Relaxed structures from a DFT study of interstitial F in amorphous InGaZnO4 (cooled at 270 K/ps)

They can include metastable forms and reference structures, such as a clean host or a free molecule. Learned potentials proposed many of the starting structures, and made any amorphous part.

A periodic cell (FGa24In24O96Zn24, charge -1), relaxed in r2SCAN:
169
Lattice="13.0541 0 0 0 13.0541 0 0 0 13.0541" pbc="T T T"
O 11.238 4.275 0.173
O 9.751 2.013 0.335
O 4.388 11.846 0.29
In 4.75 6.911 0.458
O 10.002 11.789 0.5
O 7.202 10.33 0.663
O 9.621 8.21 0.769
Zn 3.762 3.362 1.02
Zn 6.67 4.631 0.983
In 2.527 12.62 1.027
O 0.025 2.338 1.116
O 0.291 12.172 1.08
Ga 11.268 2.733 1.237
O 2.205 10.043 1.161
O 4.762 9.229 1.292
Zn 9.472 0.354 1.403
O 8.798 4.902 1.375
In 9.117 10.138 1.378
Ga 0.431 10.169 1.554
Zn 6.675 1.702 1.735
O 6.324 6.367 1.749
Zn 12.286 6.98 1.728
O 3.076 1.533 1.81
O 0.438 5.253 1.935
O 3.09 7.027 1.948
O 5.669 3.312 2.041
Zn 9.376 6.695 1.972
In 5.569 11.093 1.955
Ga 3.175 8.867 2.211
O 12.982 8.599 2.418
O 5.792 0.127 2.527
O 11.059 0.579 2.631
O 8.316 1.232 2.705
In 1.45 2.482 2.688
O 2.871 4.161 2.708
Ga 12.597 12.737 2.709
Ga 2.043 5.81 2.775
O 3.256 12.022 2.908
O 10.996 3.31 2.991
Zn 9.156 4.22 3.12
O 11.041 6.415 3.14
O 10.015 9.97 3.215
Zn 4.113 0.681 3.427
O 0.074 11.044 3.352
Ga 6.657 6.431 3.518
Zn 4.653 3.845 3.635
O 6.878 10.931 3.628
O 0.747 0.627 3.782
In 12.412 4.782 3.801
O 8.463 6.126 3.75
O 3.346 9.007 3.975
In 11.943 9.298 4.048
Zn 1.82 11.973 4.135
In 7.081 0.007 4.213
In 9.958 1.562 4.182
O 6.319 8.069 4.237
O 1.065 6.2 4.319
O 5.228 5.578 4.381
O 3.999 2.249 4.634
O 0.755 3.237 4.582
Ga 9.466 10.864 4.726
O 9.084 12.642 4.678
O 9.081 3.389 4.831
Ga 6.669 9.7 4.979
In 10.015 6.467 5.167
In 4.473 7.576 5.155
Zn 13.027 1.594 5.408
O 6.91 1.86 5.431
O 5.154 12.835 5.363
O 0.451 8.929 5.535
Zn 2.317 9.663 5.467
O 11.503 5.086 5.641
O 10.875 8.316 5.632
O 11.15 10.91 5.589
Ga 1.25 7.215 5.835
O 8.285 9.967 5.827
O 11.208 1.46 5.944
O 2.377 11.512 5.914
In 2.543 3.054 6.019
O 5.188 9.677 6.069
Ga 5.311 1.421 6.236
Ga 7.888 3.235 6.198
O 3.147 5.043 6.23
Zn 5.015 4.914 6.414
O 2.841 7.979 6.358
Zn 4.414 11.48 6.522
Zn 10.758 12.541 6.537
O 1.354 1.282 6.815
O 6.816 4.566 6.769
Zn 12.108 9.633 6.766
O 8.949 6.887 6.899
Zn 9.36 8.757 6.916
O 5.335 6.901 7.084
Zn 1.102 12.361 7.138
O 4.319 2.624 7.237
O 9.247 0.4 7.286
In 12.521 4.728 7.35
O 0.76 6.447 7.442
O 12.277 12.314 7.724
Ga 10.342 1.856 7.786
O 8.947 3.138 7.795
O 1.306 3.729 7.827
In 7.223 6.402 7.843
O 6.044 0.691 7.928
Zn 2.508 5.434 8.021
In 4.902 8.761 8.06
Zn 7.76 12.992 8.269
O 11.722 3.042 8.375
O 4.61 10.861 8.377
O 12.607 9.211 8.545
Ga 1.246 2.038 8.578
O 9.705 9.709 8.617
O 6.949 8.444 8.737
O 1.783 11.685 8.757
In 4.798 1.776 9.143
Zn 12.939 7.254 9.079
O 3.196 8.414 9.14
O 11.861 5.677 9.156
O 7.381 11.443 9.408
Ga 12.044 12.927 9.449
O 10.517 0.923 9.495
Ga 8.477 3.694 9.499
Ga 8.055 9.71 9.47
In 1.729 9.79 9.491
O 2.785 1.735 9.573
O 7.513 5.238 9.563
Ga 11.226 9.808 9.644
O 3.287 5.497 9.717
O 0.423 0.961 9.85
Ga 5.559 11.413 9.813
Ga 11.67 4.069 9.995
O 7.958 2.103 10.387
In 2.488 12.772 10.368
O 11.718 11.381 10.457
O 4.749 12.96 10.469
Zn 2.844 7.184 10.614
O 0.871 8.1 10.571
O 5.153 3.04 10.722
O 9.983 3.744 10.724
O 11.139 8.54 11.001
O 13.017 3.636 11.12
O 5.551 10.202 11.243
O 2.334 10.816 11.214
In 3.436 4.237 11.307
Zn 7.31 6.076 11.3
O 8.436 9.225 11.261
In 9.986 1.632 11.355
Ga 6.708 2.711 11.636
O 9.255 6.241 11.762
O 11.832 0.747 11.998
F 1.871 5.856 11.981
Ga 9.671 7.969 11.977
Ga 12.761 8.323 11.978
In 0.634 1.85 12.073
O 6.414 7.469 12.214
O 3.534 7.936 12.205
Ga 6.806 9.258 12.233
Zn 5.246 0.111 12.329
O 2.089 0.42 12.261
O 7.552 4.223 12.282
In 3.714 9.95 12.443
In 11.857 11.816 12.549
O 2.152 3.354 12.699
Ga 9.495 4.637 12.672
O 6.483 1.383 12.863
In 0.276 4.834 12.868
O 12.44 6.811 12.896
O 4.632 4.838 12.958
O 12.576 9.875 12.977

A periodic cell (FGa24In24O96Zn24, charge -1), relaxed in HSE06:
169
Lattice="13.0541 0 0 0 13.0541 0 0 0 13.0541" pbc="T T T"
O 11.222 4.3 0.184
O 9.793 2.023 0.347
O 4.383 11.856 0.304
In 4.734 6.914 0.442
O 10.018 11.79 0.501
O 7.218 10.33 0.677
O 9.627 8.221 0.779
Zn 3.736 3.361 0.96
Zn 6.645 4.642 0.978
In 2.509 12.612 1.023
O 0.267 12.168 1.099
O 0.056 2.381 1.151
Ga 11.299 2.764 1.248
O 2.197 10.064 1.166
O 4.762 9.264 1.283
Zn 9.506 0.371 1.409
O 8.773 4.917 1.381
In 9.135 10.149 1.366
Ga 0.421 10.185 1.547
O 3.053 1.532 1.718
Zn 6.668 1.714 1.74
O 6.292 6.376 1.744
Zn 12.245 7.004 1.713
O 0.392 5.314 1.897
O 3.078 7.073 1.929
In 5.581 11.108 1.944
O 5.647 3.319 2.03
Zn 9.349 6.705 1.985
Ga 3.185 8.9 2.203
O 12.91 8.637 2.396
O 5.785 0.138 2.544
O 2.829 4.219 2.583
O 11.06 0.571 2.671
O 8.309 1.222 2.705
Ga 2.004 5.85 2.706
Ga 12.603 12.744 2.73
In 1.526 2.477 2.753
O 3.243 12.061 2.905
O 10.986 3.319 2.994
Zn 9.172 4.239 3.125
O 11.014 6.398 3.138
O 9.999 10.007 3.211
Zn 4.097 0.734 3.359
O 0.082 11.052 3.367
Ga 6.642 6.447 3.505
Zn 4.561 3.894 3.577
O 6.859 10.944 3.618
O 0.751 0.631 3.795
In 12.411 4.782 3.786
O 8.441 6.134 3.764
O 3.359 9.059 3.96
In 11.919 9.338 4.04
Zn 1.828 11.992 4.146
In 7.081 0.005 4.201
In 9.944 1.561 4.184
O 6.318 8.092 4.202
O 1.066 6.187 4.281
O 3.713 2.312 4.417
O 5.198 5.611 4.357
O 0.719 3.258 4.566
Ga 9.46 10.882 4.732
O 9.068 12.653 4.691
O 9.067 3.376 4.825
Ga 6.668 9.713 4.962
In 4.487 7.641 5.135
In 10.02 6.476 5.158
Zn 13.017 1.628 5.397
Zn 2.264 9.626 5.441
O 6.937 1.83 5.482
O 0.42 8.888 5.513
O 5.247 12.781 5.451
O 11.517 5.117 5.634
O 10.84 8.335 5.603
O 11.142 10.908 5.588
Ga 1.23 7.179 5.803
O 8.273 9.974 5.813
O 11.198 1.464 5.938
O 2.367 11.472 5.917
In 2.591 2.948 6.054
O 5.195 9.644 6.065
Ga 7.898 3.24 6.204
O 3.191 4.912 6.286
Zn 5.05 4.99 6.347
O 2.826 7.926 6.295
Ga 5.528 1.222 6.465
Zn 4.369 11.414 6.505
Zn 10.798 12.551 6.53
O 1.327 1.269 6.823
O 6.815 4.559 6.773
Zn 12.084 9.586 6.75
O 8.941 6.883 6.881
Zn 9.326 8.757 6.909
O 5.377 6.927 7.055
O 4.309 2.35 7.214
Zn 1.113 12.354 7.16
O 9.288 0.376 7.32
In 12.521 4.711 7.336
O 0.763 6.419 7.416
O 12.287 12.308 7.743
Ga 10.343 1.857 7.788
O 8.942 3.128 7.804
O 1.287 3.699 7.836
In 7.24 6.385 7.843
Zn 2.49 5.387 8.018
O 6.196 0.692 8.138
In 4.951 8.754 8.073
O 11.709 3.048 8.371
O 4.687 10.844 8.374
Zn 7.916 12.961 8.449
O 12.591 9.207 8.534
Ga 1.233 2.018 8.587
O 9.698 9.692 8.624
O 6.969 8.422 8.757
O 1.831 11.663 8.756
Zn 12.942 7.257 9.047
O 11.879 5.67 9.135
O 3.221 8.415 9.105
In 4.771 1.731 9.2
O 10.509 0.935 9.52
Ga 8.49 3.69 9.51
Ga 8.07 9.679 9.508
In 1.768 9.78 9.493
O 7.414 11.414 9.501
Ga 12.025 12.931 9.455
O 2.766 1.712 9.589
O 7.528 5.236 9.56
Ga 11.225 9.813 9.638
O 3.275 5.504 9.715
O 0.411 0.946 9.845
Ga 5.578 11.41 9.834
Ga 11.675 4.076 9.985
O 7.995 2.11 10.422
In 2.454 12.761 10.382
O 0.876 8.111 10.544
O 11.691 11.388 10.458
O 4.722 12.934 10.489
Zn 2.855 7.197 10.603
O 5.167 3.038 10.716
O 9.995 3.759 10.72
O 11.139 8.553 10.998
O 12.982 3.635 11.15
O 2.361 10.8 11.204
In 3.455 4.253 11.284
Zn 7.317 6.081 11.301
O 8.44 9.202 11.288
O 5.561 10.207 11.269
In 10.027 1.669 11.375
Ga 6.72 2.712 11.638
O 9.253 6.249 11.776
O 11.849 0.756 12.009
F 1.855 5.868 11.997
Ga 9.694 7.966 11.991
Ga 12.771 8.344 11.955
In 0.641 1.87 12.115
O 6.406 7.472 12.218
O 3.545 7.954 12.192
Zn 5.244 0.112 12.338
O 2.01 0.365 12.262
O 7.553 4.225 12.285
Ga 6.809 9.254 12.256
In 3.726 9.961 12.449
In 11.861 11.829 12.545
O 2.177 3.343 12.621
Ga 9.482 4.653 12.693
O 6.477 1.391 12.863
In 0.242 4.872 12.851
O 4.633 4.86 12.927
O 12.416 6.843 12.871
O 12.61 9.9 12.943
